Relaxed structures from a DFT study of these cases:
- the reaction O-H* + MoO2Cl2 → O-MoO2Cl* + HCl at a full inhibitor layer of bis(dimethylamino)dimethylsilane (bound by SiMe2(NMe2)2 + H* → SiC4H12N* + C2H7N; 2.3 per nm²), less one molecule per cell, on hydroxylated monoclinic ZrO2(-111), with 4.5 bridging OH per nm²
- MoO2Cl2 adsorbed on a full inhibitor layer of bis(dimethylamino)dimethylsilane (bound by SiMe2(NMe2)2 + H* → SiC4H12N* + C2H7N; 2.3 per nm²), less one molecule per cell, on hydroxylated monoclinic ZrO2(-111), with 4.5 bridging OH per nm²
- the reaction O-[C4H12NSi]* + MoO2Cl2 → O-MoOCl2(O[C4H12NSi])* at a full inhibitor layer of bis(dimethylamino)dimethylsilane (bound by SiMe2(NMe2)2 + H* → SiC4H12N* + C2H7N; 2.3 per nm²), less one molecule per cell, on hydroxylated monoclinic ZrO2(-111), with 4.5 bridging OH per nm²
- the reaction O-[C4H12NSi]* + MoO2Cl2 → O-MoOCl2(O[C4H12NSi])* at a full inhibitor layer of bis(dimethylamino)dimethylsilane (bound by SiMe2(NMe2)2 + H* → SiC4H12N* + C2H7N; 2.3 per nm²) on hydroxylated monoclinic ZrO2(-111), with 4.5 bridging OH per nm²
- MoO2Cl2 adsorbed on a full inhibitor layer of bis(dimethylamino)dimethylsilane (bound by SiMe2(NMe2)2 + H* → SiC4H12N* + C2H7N; 2.3 per nm²) on hydroxylated monoclinic ZrO2(-111), with 4.5 bridging OH per nm²
- the reaction O-H* + MoO2Cl2 → O-MoO2Cl* + HCl at a full inhibitor layer of bis(dimethylamino)dimethylsilane (bound by SiMe2(NMe2)2 + H* → SiC4H12N* + C2H7N; 2.3 per nm²) on hydroxylated monoclinic ZrO2(-111), with 4.5 bridging OH per nm²

They can include metastable forms and reference structures, such as a clean host or a free molecule. Learned potentials proposed many of the starting structures, and made any amorphous part.

A slab (C12Cl2H45MoN3O80Si3Zr36), relaxed in r2SCAN+rVV10 with the first 45 atoms held:
182
Lattice="11.9703 0 0 -4.9808 11.1149 0 0 0 30" pbc="T T F"
H 0.136 2.003 6.001
H 6.455 5.707 6.001
H 0.808 9.414 6
H 7.439 2.711 6.131
H 1.79 6.416 6.131
H -3.862 10.115 6.135
O -0.314 2.757 6.399
O 6.005 6.461 6.4
O 0.357 10.167 6.4
O 7.946 3.331 6.665
O 2.297 7.037 6.664
O -3.355 10.739 6.665
O 10.665 0.424 7.316
O 5.014 4.129 7.315
O -0.636 7.834 7.316
O 4.149 0.677 7.63
O 8.146 0.699 7.563
Zr 9.684 2.355 7.648
O -1.501 4.382 7.631
O 2.496 4.404 7.561
Zr 4.033 6.059 7.648
O -3.155 8.109 7.562
O 4.819 8.087 7.63
Zr -1.617 9.764 7.648
Zr 3.741 2.632 8.046
Zr -1.91 6.337 8.046
Zr 4.411 10.042 8.046
Zr 6.226 0.108 8.101
Zr 0.575 3.813 8.1
Zr 6.894 7.518 8.101
O 1.751 2.014 8.175
O 8.07 5.719 8.178
O 2.42 9.424 8.178
Zr 0.501 0.4 8.405
Zr 6.821 4.106 8.405
Zr 1.17 7.811 8.405
O 5.89 2.14 8.743
O 0.24 5.845 8.743
O 6.559 9.55 8.743
O -0.659 2.231 9.026
O 5.661 5.936 9.027
O 0.01 9.641 9.027
O 8.57 3.07 9.241
O 2.919 6.775 9.241
O -2.731 10.48 9.241
O 3.789 2.991 9.989
O -1.861 6.696 9.989
O 4.459 10.401 9.989
O 6.674 0.176 10.312
O 1.024 3.882 10.312
O 7.344 7.587 10.312
O 0.248 0.314 10.539
O 6.568 4.019 10.539
O 0.917 7.724 10.54
Zr 5.556 2.027 10.85
Zr -0.094 5.733 10.85
Zr 6.226 9.437 10.851
O 4.254 0.466 11.099
O -1.396 4.171 11.1
O 4.924 7.876 11.099
Zr -0.269 2.322 11.162
Zr 6.051 6.027 11.163
Zr 0.4 9.733 11.163
Zr 8.617 3.536 11.271
Zr 2.967 7.241 11.271
Zr -2.684 10.946 11.271
O 9.733 1.734 11.388
O 4.083 5.439 11.389
O -1.568 9.144 11.389
Zr 8.428 0.16 11.576
Zr 2.778 3.864 11.576
Zr -2.873 7.57 11.578
O 1.803 1.849 11.897
O 8.124 5.554 11.897
O 2.474 9.259 11.897
O 7.296 1.984 12.077
O 1.646 5.689 12.078
O -4.004 9.394 12.078
O 4.587 2.997 12.427
O -1.063 6.703 12.428
O 5.258 10.408 12.428
O -0.235 2.691 13.188
O 6.086 6.4 13.187
O 0.437 10.104 13.187
O 8.904 3.611 13.5
O 3.255 7.318 13.5
O -2.397 11.024 13.501
O 8.103 0.025 13.672
O 2.452 3.728 13.671
O -3.199 7.434 13.673
Zr 1.501 1.745 14.046
Zr 7.821 5.45 14.045
Zr 2.172 9.156 14.044
Zr 7.704 1.995 14.363
Zr 4.571 3.277 14.384
Zr 2.054 5.697 14.362
Zr -1.079 6.982 14.386
Zr -3.596 9.403 14.366
Zr 5.242 10.688 14.385
O 5.702 1.443 14.491
O 0.052 5.148 14.492
O 6.372 8.853 14.495
O 0.283 0.144 14.569
O 6.601 3.85 14.561
O 0.953 7.554 14.562
O 9.816 1.598 14.833
Zr -1.293 3.57 14.754
O 4.165 5.303 14.825
Zr 5.027 7.275 14.753
O -1.484 9.009 14.821
Zr -0.623 10.98 14.754
O 3.305 1.75 15.115
O -2.345 5.454 15.111
O 3.975 9.162 15.114
O 0.493 2.734 15.726
O 6.812 6.438 15.726
O 1.164 10.144 15.724
H 1.019 3.458 16.112
H 7.339 7.162 16.112
H 1.688 10.868 16.112
O 7.696 1.574 16.395
O 2.051 5.249 16.391
O -3.593 8.964 16.396
H 5.483 4.382 16.837
H -0.161 8.08 16.815
H 11.116 0.671 16.859
H 2.133 7.911 16.925
H 1.474 0.495 16.974
H 4.21 3.141 17.046
H 7.792 4.228 16.983
H -1.438 6.841 17.019
H 4.844 10.565 17.062
N 9.701 3.328 17.232
N 4.041 7.019 17.217
N -1.593 10.719 17.227
C 10.241 0.39 17.449
H 2.763 1.625 17.368
C 4.614 4.087 17.43
Si 3.269 5.397 17.448
H 9.089 5.355 17.356
C -1.028 7.782 17.409
H 3.41 9.038 17.373
Si -2.366 9.097 17.448
Si 8.912 1.717 17.456
C 3.018 8.038 17.549
C 2.376 0.63 17.573
C 8.698 4.364 17.574
H 5.042 0.761 17.879
H -0.61 4.478 17.879
H 5.676 8.194 17.881
H -0.378 2.731 17.985
H 5.936 6.45 17.981
H 0.296 10.127 17.99
C -1.104 3.53 18.119
C 5.196 7.237 18.113
C -0.431 10.927 18.118
H 4.961 3.86 18.442
H -0.674 7.55 18.418
H 10.581 0.161 18.463
H 2.105 0.566 18.634
H 8.435 4.313 18.638
H 2.714 7.954 18.599
C 8.123 1.655 19.153
H 7.274 2.335 19.242
H -1.411 3.573 19.173
C 2.504 5.337 19.158
H 1.617 5.969 19.231
H 4.882 7.268 19.165
C -3.117 9.017 19.163
H -0.741 10.97 19.17
H 7.734 0.643 19.296
H -3.444 7.988 19.345
H -3.994 9.659 19.262
H 2.189 4.308 19.357
H 8.817 1.852 19.974
H 3.198 5.619 19.954
H -2.406 9.272 19.953
O 0.746 8.485 20.424
Cl 3.747 9.47 21.052
O 0.928 11.011 21.33
Mo 1.549 9.467 21.524
Cl 1.147 8.754 23.62

A slab (C12Cl2H45MoN3O80Si3Zr36), relaxed in r2SCAN+rVV10 with the first 45 atoms held:
182
Lattice="11.9703 0 0 -4.9808 11.1149 0 0 0 30" pbc="T T F"
H 0.136 2.003 6.001
H 6.455 5.707 6.001
H 0.808 9.414 6
H 7.439 2.711 6.131
H 1.79 6.416 6.131
H -3.862 10.115 6.135
O -0.314 2.757 6.399
O 6.005 6.461 6.4
O 0.357 10.167 6.4
O 7.946 3.331 6.665
O 2.297 7.037 6.664
O -3.355 10.739 6.665
O 10.665 0.424 7.316
O 5.014 4.129 7.315
O -0.636 7.834 7.316
O 4.149 0.677 7.63
O 8.146 0.699 7.563
Zr 9.684 2.355 7.648
O -1.501 4.382 7.631
O 2.496 4.404 7.561
Zr 4.033 6.059 7.648
O -3.155 8.109 7.562
O 4.819 8.087 7.63
Zr -1.617 9.764 7.648
Zr 3.741 2.632 8.046
Zr -1.91 6.337 8.046
Zr 4.411 10.042 8.046
Zr 6.226 0.108 8.101
Zr 0.575 3.813 8.1
Zr 6.894 7.518 8.101
O 1.751 2.014 8.175
O 8.07 5.719 8.178
O 2.42 9.424 8.178
Zr 0.501 0.4 8.405
Zr 6.821 4.106 8.405
Zr 1.17 7.811 8.405
O 5.89 2.14 8.743
O 0.24 5.845 8.743
O 6.559 9.55 8.743
O -0.659 2.231 9.026
O 5.661 5.936 9.027
O 0.01 9.641 9.027
O 8.57 3.07 9.241
O 2.919 6.775 9.241
O -2.731 10.48 9.241
O 3.788 2.991 9.989
O -1.861 6.696 9.989
O 4.459 10.402 9.989
O 6.674 0.177 10.311
O 1.024 3.882 10.312
O 7.344 7.587 10.311
O 0.248 0.315 10.539
O 6.568 4.019 10.539
O 0.918 7.724 10.54
Zr 5.556 2.028 10.85
Zr -0.094 5.732 10.85
Zr 6.226 9.438 10.85
O 4.254 0.466 11.099
O -1.396 4.171 11.099
O 4.923 7.877 11.098
Zr -0.269 2.323 11.163
Zr 6.05 6.028 11.162
Zr 0.4 9.733 11.162
Zr 8.617 3.536 11.27
Zr 2.967 7.241 11.271
Zr -2.684 10.946 11.271
O 9.733 1.734 11.389
O 4.082 5.439 11.389
O -1.568 9.144 11.389
Zr 8.428 0.16 11.575
Zr 2.777 3.865 11.577
Zr -2.873 7.57 11.576
O 1.802 1.849 11.898
O 8.125 5.554 11.895
O 2.473 9.26 11.896
O 7.297 1.984 12.076
O 1.646 5.689 12.079
O -4.004 9.394 12.077
O 4.585 2.995 12.426
O -1.062 6.702 12.428
O 5.258 10.409 12.428
O -0.236 2.692 13.189
O 6.088 6.403 13.184
O 0.435 10.102 13.188
O 8.906 3.612 13.499
O 3.253 7.322 13.5
O -2.398 11.022 13.5
O 8.104 0.026 13.671
O 2.451 3.727 13.674
O -3.197 7.435 13.671
Zr 1.5 1.744 14.047
Zr 7.822 5.45 14.041
Zr 2.172 9.156 14.045
Zr 7.703 1.994 14.36
Zr 4.569 3.276 14.384
Zr 2.055 5.698 14.365
Zr -1.078 6.982 14.384
Zr -3.596 9.403 14.364
Zr 5.241 10.688 14.385
O 5.7 1.443 14.489
O 0.053 5.148 14.498
O 6.372 8.854 14.491
O 0.281 0.144 14.569
O 6.6 3.85 14.552
O 0.953 7.554 14.566
O 9.814 1.598 14.836
Zr -1.293 3.57 14.754
O 4.165 5.306 14.813
Zr 5.028 7.277 14.751
O -1.484 9.009 14.828
Zr -0.624 10.979 14.753
O 3.303 1.747 15.115
O -2.345 5.456 15.11
O 3.975 9.163 15.116
O 0.491 2.732 15.729
O 6.813 6.436 15.719
O 1.165 10.145 15.725
H 1.018 3.454 16.116
H 7.337 7.154 16.117
H 1.689 10.87 16.111
O 7.691 1.569 16.392
O 2.062 5.258 16.398
O -3.599 8.97 16.395
H 5.495 4.374 16.762
H -0.173 8.082 16.837
H 11.108 0.687 16.876
H 1.482 0.519 17.006
H 4.217 3.133 16.988
H 7.777 4.231 16.989
H -1.451 6.845 17.04
H 2.147 7.897 16.97
H 4.844 10.572 17.079
N 9.688 3.332 17.233
N 4.064 7.013 17.22
N -1.594 10.719 17.239
H 2.789 1.633 17.389
C 4.638 4.074 17.369
Si 3.299 5.388 17.438
H 9.076 5.36 17.352
C -1.043 7.788 17.429
H 3.432 9.031 17.37
C 10.233 0.401 17.465
Si 8.9 1.721 17.458
Si -2.383 9.104 17.456
C 2.392 0.641 17.596
C 8.686 4.369 17.575
C 3.048 8.033 17.57
H 5.04 0.748 17.913
H -0.62 4.481 17.877
H 5.724 8.169 17.859
H -0.391 2.733 17.988
H 5.954 6.42 17.986
H 0.307 10.114 17.961
C -1.116 3.534 18.12
C 5.23 7.223 18.107
C -0.425 10.902 18.124
H 5.014 3.832 18.366
H -0.695 7.554 18.44
H 10.571 0.177 18.481
H 8.425 4.324 18.64
H 2.778 7.963 18.631
H 2.131 0.579 18.661
H 7.201 2.328 19.149
C 8.091 1.693 19.152
H -1.423 3.581 19.174
C 2.575 5.294 19.165
H 4.922 7.272 19.16
C -3.153 9.029 19.162
H -4.031 9.673 19.244
H -0.725 10.907 19.181
H 1.685 5.916 19.276
H -3.488 8.002 19.339
H 7.763 0.672 19.375
H 2.277 4.259 19.361
H 3.288 5.578 19.946
H 8.752 2.01 19.962
H -2.459 9.284 19.967
O 6.382 4.821 20.307
Cl 4.461 2.293 20.869
Mo 5.826 3.919 21.609
O 4.949 4.968 22.577
Cl 7.569 3.125 22.786

A slab (C12Cl2H45MoN3O80Si3Zr36), relaxed in r2SCAN+rVV10 with the first 45 atoms held:
182
Lattice="11.9703 0 0 -4.9808 11.1149 0 0 0 30" pbc="T T F"
H 0.136 2.003 6.001
H 6.455 5.707 6.001
H 0.808 9.414 6
H 7.439 2.711 6.131
H 1.79 6.416 6.131
H -3.862 10.115 6.135
O -0.314 2.757 6.399
O 6.005 6.461 6.4
O 0.357 10.167 6.4
O 7.946 3.331 6.665
O 2.297 7.037 6.664
O -3.355 10.739 6.665
O 10.665 0.424 7.316
O 5.014 4.129 7.315
O -0.636 7.834 7.316
O 4.149 0.677 7.63
O 8.146 0.699 7.563
Zr 9.684 2.355 7.648
O -1.501 4.382 7.631
O 2.496 4.404 7.561
Zr 4.033 6.059 7.648
O -3.155 8.109 7.562
O 4.819 8.087 7.63
Zr -1.617 9.764 7.648
Zr 3.741 2.632 8.046
Zr -1.91 6.337 8.046
Zr 4.411 10.042 8.046
Zr 6.226 0.108 8.101
Zr 0.575 3.813 8.1
Zr 6.894 7.518 8.101
O 1.751 2.014 8.175
O 8.07 5.719 8.178
O 2.42 9.424 8.178
Zr 0.501 0.4 8.405
Zr 6.821 4.106 8.405
Zr 1.17 7.811 8.405
O 5.89 2.14 8.743
O 0.24 5.845 8.743
O 6.559 9.55 8.743
O -0.659 2.231 9.026
O 5.661 5.936 9.027
O 0.01 9.641 9.027
O 8.57 3.07 9.241
O 2.919 6.775 9.241
O -2.731 10.48 9.241
O 3.789 2.992 9.989
O -1.86 6.697 9.989
O 4.46 10.403 9.989
O 6.674 0.177 10.313
O 1.024 3.882 10.313
O 7.344 7.587 10.313
O 0.248 0.314 10.54
O 6.568 4.019 10.54
O 0.917 7.724 10.541
Zr 5.556 2.028 10.85
Zr -0.093 5.733 10.851
Zr 6.226 9.438 10.851
O 4.254 0.466 11.1
O -1.396 4.171 11.099
O 4.923 7.877 11.098
Zr -0.269 2.323 11.163
Zr 6.051 6.028 11.162
Zr 0.4 9.733 11.164
Zr 8.618 3.536 11.27
Zr 2.967 7.242 11.271
Zr -2.684 10.946 11.271
O 9.734 1.734 11.389
O 4.083 5.439 11.389
O -1.567 9.144 11.389
Zr 8.428 0.16 11.575
Zr 2.778 3.865 11.578
Zr -2.872 7.57 11.577
O 1.803 1.849 11.898
O 8.126 5.554 11.895
O 2.474 9.261 11.896
O 7.297 1.984 12.077
O 1.647 5.689 12.08
O -4.004 9.394 12.078
O 4.585 2.996 12.427
O -1.062 6.701 12.43
O 5.257 10.407 12.429
O -0.235 2.692 13.19
O 6.09 6.404 13.185
O 0.435 10.101 13.189
O 8.907 3.612 13.5
O 3.253 7.323 13.5
O -2.397 11.023 13.503
O 8.104 0.026 13.672
O 2.451 3.728 13.675
O -3.196 7.435 13.674
Zr 1.501 1.744 14.048
Zr 7.823 5.451 14.042
Zr 2.171 9.157 14.045
Zr 7.703 1.995 14.359
Zr 4.57 3.276 14.385
Zr 2.055 5.699 14.365
Zr -1.078 6.982 14.386
Zr -3.596 9.404 14.366
Zr 5.241 10.688 14.386
O 5.701 1.444 14.49
O 0.054 5.148 14.5
O 6.373 8.855 14.494
O 0.281 0.145 14.569
O 6.601 3.851 14.554
O 0.953 7.554 14.568
O 9.814 1.598 14.838
Zr -1.293 3.569 14.755
O 4.166 5.307 14.814
Zr 5.027 7.278 14.751
O -1.484 9.009 14.829
Zr -0.624 10.98 14.758
O 3.304 1.748 15.116
O -2.345 5.454 15.113
O 3.976 9.163 15.117
O 0.492 2.732 15.729
O 6.815 6.437 15.722
O 1.167 10.145 15.724
H 1.021 3.451 16.119
H 7.34 7.158 16.113
H 1.691 10.868 16.114
O 7.689 1.569 16.393
O 2.065 5.255 16.4
O -3.599 8.976 16.399
H 5.506 4.39 16.76
H -0.172 8.076 16.839
H 11.107 0.678 16.882
H 1.495 0.531 17.004
H 4.241 3.137 16.998
H 7.784 4.235 16.986
H -1.461 6.848 17.029
H 2.143 7.897 16.966
H 4.837 10.569 17.074
N 9.69 3.328 17.237
N 4.062 7.016 17.22
N -1.585 10.722 17.238
H 2.806 1.638 17.399
C 4.653 4.085 17.371
Si 3.301 5.386 17.439
H 9.085 5.357 17.362
C -1.046 7.784 17.426
H 3.424 9.033 17.375
C 10.229 0.394 17.466
Si 8.898 1.718 17.458
Si -2.379 9.109 17.456
C 2.402 0.648 17.598
C 8.69 4.367 17.578
C 3.041 8.033 17.569
H 5.062 0.741 17.897
H -0.616 4.475 17.878
H 5.72 8.18 17.852
H -0.388 2.727 17.987
H 5.954 6.433 17.982
H 0.307 10.104 17.971
C -1.112 3.528 18.121
C 5.227 7.234 18.105
C -0.413 10.905 18.123
H 5.026 3.848 18.37
H -0.704 7.539 18.436
H 10.562 0.164 18.483
H 8.425 4.316 18.642
H 2.766 7.958 18.63
H 2.142 0.584 18.662
C 8.081 1.685 19.15
H 7.184 2.311 19.137
H -1.416 3.573 19.176
C 2.58 5.286 19.167
H 4.92 7.288 19.158
C -3.146 9.032 19.164
H -0.715 10.937 19.178
H 1.68 5.893 19.277
H -3.491 8.006 19.335
H -4.015 9.686 19.255
H 7.763 0.661 19.368
H 2.302 4.245 19.364
H 3.29 5.582 19.945
H 8.728 2.01 19.969
H -2.444 9.273 19.968
O 4.414 2.285 20.314
Cl 6.383 4.79 20.862
Mo 5.243 2.989 21.592
Cl 6.555 1.46 22.59
O 4.084 3.496 22.689

A slab (C12H45N3O78Si3Zr36), relaxed in r2SCAN+rVV10 with the first 45 atoms held:
177
Lattice="11.9703 0 0 -4.9808 11.1149 0 0 0 27.5" pbc="T T F"
H 0.136 2.003 6.001
H 6.455 5.707 6.001
H 0.808 9.414 6
H 7.439 2.711 6.131
H 1.79 6.416 6.131
H -3.862 10.115 6.135
O -0.314 2.757 6.399
O 6.005 6.461 6.4
O 0.357 10.167 6.4
O 7.946 3.331 6.665
O 2.297 7.037 6.664
O -3.355 10.739 6.665
O 10.665 0.424 7.316
O 5.014 4.129 7.315
O -0.636 7.834 7.316
O 4.149 0.677 7.63
O 8.146 0.699 7.563
Zr 9.684 2.355 7.648
O -1.501 4.382 7.631
O 2.496 4.404 7.561
Zr 4.033 6.059 7.648
O -3.155 8.109 7.562
O 4.819 8.087 7.63
Zr -1.617 9.764 7.647
Zr 3.741 2.632 8.046
Zr -1.91 6.337 8.046
Zr 4.411 10.042 8.046
Zr 6.226 0.108 8.101
Zr 0.575 3.813 8.1
Zr 6.894 7.518 8.101
O 1.751 2.014 8.175
O 8.07 5.719 8.178
O 2.42 9.424 8.178
Zr 0.501 0.4 8.405
Zr 6.821 4.106 8.405
Zr 1.17 7.811 8.405
O 5.89 2.14 8.743
O 0.24 5.845 8.743
O 6.559 9.55 8.743
O -0.659 2.231 9.026
O 5.661 5.936 9.027
O 0.01 9.641 9.027
O 8.57 3.07 9.241
O 2.919 6.775 9.241
O -2.731 10.48 9.241
O 3.789 2.991 9.989
O -1.861 6.697 9.989
O 4.459 10.402 9.989
O 6.674 0.177 10.312
O 1.024 3.882 10.311
O 7.344 7.587 10.312
O 0.248 0.314 10.539
O 6.568 4.019 10.539
O 0.918 7.724 10.54
Zr 5.556 2.027 10.85
Zr -0.094 5.732 10.85
Zr 6.226 9.437 10.85
O 4.254 0.466 11.099
O -1.396 4.171 11.099
O 4.924 7.876 11.099
Zr -0.269 2.323 11.162
Zr 6.051 6.028 11.162
Zr 0.4 9.733 11.162
Zr 8.617 3.536 11.27
Zr 2.967 7.241 11.271
Zr -2.684 10.946 11.27
O 9.733 1.734 11.389
O 4.083 5.439 11.389
O -1.567 9.144 11.389
Zr 8.428 0.16 11.576
Zr 2.778 3.865 11.576
Zr -2.873 7.57 11.576
O 1.804 1.849 11.897
O 8.124 5.554 11.897
O 2.474 9.259 11.897
O 7.297 1.984 12.077
O 1.646 5.689 12.078
O -4.004 9.394 12.077
O 4.588 2.998 12.427
O -1.062 6.703 12.427
O 5.258 10.408 12.427
O -0.234 2.693 13.187
O 6.086 6.398 13.188
O 0.435 10.103 13.188
O 8.905 3.613 13.501
O 3.254 7.318 13.501
O -2.396 11.023 13.501
O 8.104 0.025 13.672
O 2.453 3.73 13.672
O -3.197 7.435 13.672
Zr 1.502 1.745 14.045
Zr 7.822 5.45 14.045
Zr 2.171 9.155 14.045
Zr 7.705 1.993 14.364
Zr 4.572 3.277 14.383
Zr 2.054 5.698 14.364
Zr -1.078 6.982 14.384
Zr -3.596 9.403 14.364
Zr 5.242 10.687 14.384
O 5.703 1.443 14.494
O 0.053 5.148 14.495
O 6.372 8.853 14.494
O 0.283 0.145 14.564
O 6.603 3.85 14.564
O 0.952 7.554 14.565
O 9.817 1.599 14.826
Zr -1.293 3.57 14.753
O 4.167 5.304 14.826
Zr 5.027 7.275 14.753
O -1.484 9.009 14.826
Zr -0.624 10.98 14.753
O 3.306 1.751 15.113
O -2.344 5.456 15.113
O 3.975 9.161 15.113
O 0.493 2.733 15.725
O 6.813 6.438 15.726
O 1.163 10.143 15.726
H 1.02 3.455 16.114
H 7.339 7.16 16.114
H 1.689 10.865 16.113
O 7.704 1.56 16.395
O 2.054 5.263 16.395
O -3.597 8.97 16.395
H 11.13 0.679 16.832
H 5.481 4.386 16.833
H -0.171 8.09 16.834
H 1.469 0.513 16.972
H 7.79 4.218 16.97
H 2.137 7.922 16.967
H 4.207 3.149 17.06
H -1.447 6.854 17.056
H 4.873 10.558 17.054
N 9.7 3.321 17.226
N 4.048 7.027 17.225
N -1.601 10.732 17.227
C 10.264 0.39 17.432
H 2.761 1.641 17.362
C 4.616 4.097 17.434
H 9.082 5.345 17.363
C -1.037 7.801 17.434
H 3.427 9.051 17.362
Si 8.922 1.703 17.453
Si 3.272 5.409 17.453
Si -2.38 9.114 17.454
C 2.371 0.647 17.57
C 8.692 4.351 17.569
C 3.038 8.056 17.567
H 5.041 0.772 17.862
H -0.607 4.475 17.86
H 5.71 8.185 17.857
H -0.38 2.729 17.984
H 5.939 6.438 17.984
H 0.29 10.14 17.983
C -1.104 3.531 18.111
C 5.214 7.24 18.109
C -0.435 10.942 18.111
H 10.617 0.166 18.443
H 4.97 3.877 18.446
H -0.685 7.577 18.445
H 2.1 0.587 18.632
H 8.42 4.29 18.631
H 2.764 7.994 18.629
C 8.157 1.634 19.162
H 7.274 2.271 19.242
H -1.41 3.585 19.164
C 2.505 5.343 19.162
H 1.609 5.962 19.231
H 4.908 7.295 19.163
C -3.147 9.046 19.162
H -4.032 9.68 19.238
H -0.74 10.993 19.165
H 7.833 0.605 19.349
H 2.203 4.31 19.363
H -3.467 8.017 19.352
H 8.852 1.902 19.962
H 3.193 5.636 19.96
H -2.454 9.319 19.962

A slab (C12ClH44MoN3O80Si3Zr36), relaxed in r2SCAN+rVV10 with the first 45 atoms held:
180
Lattice="11.9703 0 0 -4.9808 11.1149 0 0 0 30" pbc="T T F"
H 0.136 2.003 6.001
H 6.455 5.707 6.001
H 0.808 9.414 6
H 7.439 2.711 6.131
H 1.79 6.416 6.131
H -3.862 10.115 6.135
O -0.314 2.757 6.399
O 6.005 6.461 6.4
O 0.357 10.167 6.4
O 7.946 3.331 6.665
O 2.297 7.037 6.664
O -3.355 10.739 6.665
O 10.665 0.424 7.316
O 5.014 4.129 7.315
O -0.636 7.834 7.316
O 4.149 0.677 7.63
O 8.146 0.699 7.563
Zr 9.684 2.355 7.648
O -1.501 4.382 7.631
O 2.496 4.404 7.561
Zr 4.033 6.059 7.648
O -3.155 8.109 7.562
O 4.819 8.087 7.63
Zr -1.617 9.764 7.648
Zr 3.741 2.632 8.046
Zr -1.91 6.337 8.046
Zr 4.411 10.042 8.046
Zr 6.226 0.108 8.101
Zr 0.575 3.813 8.1
Zr 6.894 7.518 8.101
O 1.751 2.014 8.175
O 8.07 5.719 8.178
O 2.42 9.424 8.178
Zr 0.501 0.4 8.405
Zr 6.821 4.106 8.405
Zr 1.17 7.811 8.405
O 5.89 2.14 8.743
O 0.24 5.845 8.743
O 6.559 9.55 8.743
O -0.659 2.231 9.026
O 5.661 5.936 9.027
O 0.01 9.641 9.027
O 8.57 3.07 9.241
O 2.919 6.775 9.241
O -2.731 10.48 9.241
O 3.796 3.009 9.984
O -1.876 6.697 9.991
O 4.47 10.398 9.992
O 6.682 0.178 10.315
O 1.016 3.886 10.303
O 7.348 7.591 10.322
O 0.246 0.308 10.55
O 6.577 4.027 10.535
O 0.909 7.726 10.535
Zr -0.107 5.741 10.85
Zr 5.552 2.029 10.851
Zr 6.241 9.437 10.861
O 4.255 0.478 11.072
O -1.405 4.169 11.095
Zr 6.046 6.033 11.142
O 4.929 7.866 11.091
Zr -0.262 2.321 11.163
Zr 0.394 9.743 11.178
Zr 8.624 3.522 11.257
Zr 2.955 7.244 11.26
Zr -2.683 10.959 11.284
O 9.737 1.716 11.4
O 4.095 5.449 11.401
O -1.572 9.152 11.375
Zr 8.427 0.137 11.576
Zr 2.768 3.876 11.563
Zr -2.868 7.597 11.6
O 1.814 1.871 11.884
O 8.111 5.552 11.915
O 2.469 9.249 11.886
O 7.299 1.981 12.08
O 1.639 5.697 12.059
O -3.998 9.398 12.125
O 4.603 3.034 12.418
O -1.081 6.72 12.426
O 5.222 10.305 12.451
O -0.218 2.713 13.165
O 6.113 6.445 13.221
O 0.437 10.127 13.188
O -2.333 11.054 13.447
O 8.895 3.621 13.48
O 3.247 7.287 13.468
O 2.467 3.773 13.648
O 8.094 0.005 13.668
O -3.203 7.451 13.707
Zr 1.512 1.735 14.049
Zr 7.865 5.429 14.011
Zr 2.139 9.151 14.035
O 0.235 0.144 14.311
Zr 7.686 1.971 14.33
Zr 4.572 3.327 14.371
O 0.003 5.138 14.408
Zr 2.015 5.681 14.383
Zr -1.099 6.988 14.39
Zr -3.499 9.488 14.449
Zr 5.244 10.674 14.397
O 5.689 1.476 14.477
O 6.617 3.881 14.585
O 0.953 7.523 14.552
Zr -1.296 3.552 14.72
Zr 4.973 7.263 14.661
O 9.806 1.577 14.757
O 6.481 8.843 14.76
O -1.405 8.989 14.792
Zr -0.649 11.026 14.84
O 4.125 5.36 14.967
O 3.315 1.865 15.066
O -2.376 5.446 15.133
O 3.972 9.103 15.091
O 0.459 2.717 15.691
O 1.185 10.121 15.688
O 6.597 6.361 15.973
H 0.974 3.461 16.075
O -2.752 10.793 16.057
H 1.717 10.839 16.078
O 7.697 1.435 16.351
O 1.786 5.102 16.374
O -3.263 8.155 16.433
H 11.165 0.638 16.711
H 7.664 4.034 16.775
H 0.358 8.001 16.934
H 4.894 10.504 16.915
N 9.614 3.244 17.101
H 5.65 2.244 17.18
H 3.899 2.632 17.151
H 8.911 5.203 17.25
Mo 7.309 7.497 17.185
C 10.293 0.331 17.296
N 4.377 0.576 17.392
Si 8.937 1.603 17.38
C 8.534 4.195 17.412
H -0.676 6.622 17.368
Si 2.659 0.086 17.567
C 4.668 2.008 17.603
C 0.228 7.181 17.644
O 6.244 8.747 17.572
H -0.803 4.529 17.703
Si 1.71 6.035 17.692
H 1.721 2.404 17.773
H 4.47 5.348 17.833
N 3.177 7.011 17.771
H 2.343 8.937 17.772
H -0.461 2.816 17.939
H 6.326 0.088 18.017
C -1.238 3.571 17.999
H 0.197 9.864 18.102
H 10.649 0.056 18.292
H 4.015 8.85 18.331
C 0.317 10.932 18.253
C 1.735 1.488 18.356
C 4.269 6.266 18.39
H 5.169 6.881 18.398
C 3.047 8.345 18.356
H 0.705 1.185 18.548
H 8.229 4.109 18.459
H -1.946 8.889 18.49
H 0.03 7.609 18.631
H 4.696 2.243 18.677
C -2.43 9.813 18.803
H -1.575 3.673 19.039
H -3.485 9.598 18.995
C 8.301 1.529 19.143
H 5.131 0.052 19.314
H 2.194 1.702 19.327
H 7.365 2.069 19.296
H 2.415 4.26 19.298
C 1.631 5.018 19.262
Cl 7.847 6.689 19.251
H 8.126 0.485 19.418
H 0.678 4.506 19.395
H 4.085 6.01 19.445
H 2.709 8.326 19.407
H -1.997 10.124 19.757
H 9.039 1.917 19.851
H 1.768 5.674 20.127
